Relaxed structures: GaAs0.875P0.125/Al0.75Ga0.25As0.875P0.125 on GaAs0.3125P0.6875(001)

Each layer is strained to the substrate's lattice, and an alloy is one quasirandom cell.

A superlattice of the two layers (Al19As41Ga29P7), relaxed in r2SCAN:
96
Lattice="7.7824 0 0 0 7.7824 0 0 0 34.4723" pbc="T T T"
Ga 3.935 3.93 0.709
Ga 7.739 3.895 0.745
Ga 3.904 7.742 0.654
Ga 7.772 7.781 0.692
As 1.954 3.897 2.125
P 5.829 3.899 2.127
As 1.955 7.776 2.109
As 5.829 7.778 2.126
Ga 5.829 1.99 3.523
Ga 5.836 5.796 3.531
Ga 1.954 1.944 3.558
Ga 1.946 5.838 3.566
As 3.9 1.951 4.994
As 7.775 1.951 4.993
As 3.899 5.832 4.992
As 7.774 5.832 4.991
Ga -0.001 3.9 6.448
Ga 3.89 3.892 6.44
Ga 3.899 7.782 6.433
Ga 7.774 7.774 6.441
As 1.951 3.901 7.886
As 5.83 3.9 7.887
As 1.952 7.772 7.888
As 5.831 7.772 7.89
Ga 5.834 1.945 9.312
Ga 1.946 1.953 9.318
Ga 1.989 5.828 9.361
Ga 5.794 5.835 9.354
As 3.895 1.953 10.756
As 7.776 1.954 10.758
P 3.897 5.827 10.759
As 7.777 5.828 10.759
Ga 3.889 7.739 12.142
Ga 3.93 3.932 12.179
Ga 7.738 3.893 12.221
Ga 0 7.781 12.183
As 1.953 3.897 13.602
P 5.824 3.899 13.598
As 1.954 7.775 13.615
As 5.826 7.777 13.598
Ga 1.952 1.955 15.049
Ga 5.825 1.99 14.994
Ga 5.833 5.796 15.002
Ga 1.944 5.826 15.059
As 3.907 1.968 16.478
As 7.762 1.964 16.473
As 3.907 5.814 16.476
As 7.761 5.819 16.474
Ga 3.903 -0.001 17.894
Al 7.769 7.777 17.9
Al 3.933 3.892 17.955
Al 7.738 3.898 17.956
As 1.948 7.772 19.342
As 1.95 3.902 19.358
P 5.83 3.902 19.365
As 5.833 7.773 19.362
Al 1.946 1.945 20.782
Al 5.835 1.986 20.751
Al 1.99 5.838 20.824
Al 5.792 5.797 20.792
As 7.775 1.949 22.215
As 3.897 1.95 22.214
P 3.898 5.83 22.219
As 7.774 5.833 22.21
Ga 3.889 3.931 23.632
Ga 3.9 7.741 23.624
Al 7.781 3.895 23.663
Al 7.779 7.779 23.656
As 1.951 3.89 25.098
As 5.83 3.897 25.098
As 1.954 7.779 25.098
As 5.834 7.779 25.097
Al 5.829 1.945 26.544
Al 5.836 5.84 26.546
Al 1.956 1.948 26.556
Ga 1.953 5.829 26.557
As 3.898 1.959 28.008
As 7.778 1.955 28.003
As 3.903 5.824 28.005
As 7.776 5.83 27.999
Al 0.003 7.776 29.442
Ga 3.889 7.782 29.437
Al 3.931 3.892 29.478
Al 7.744 3.9 29.477
As 1.951 3.903 30.886
P 5.832 3.903 30.883
As 1.948 7.772 30.904
As 5.835 7.772 30.886
Al 1.948 1.958 32.326
Al 5.835 1.989 32.272
Al 5.794 5.795 32.315
Al 1.992 5.825 32.368
As 3.91 1.963 33.743
As 7.765 1.963 33.742
P 3.911 5.819 33.749
As 7.767 5.821 33.74
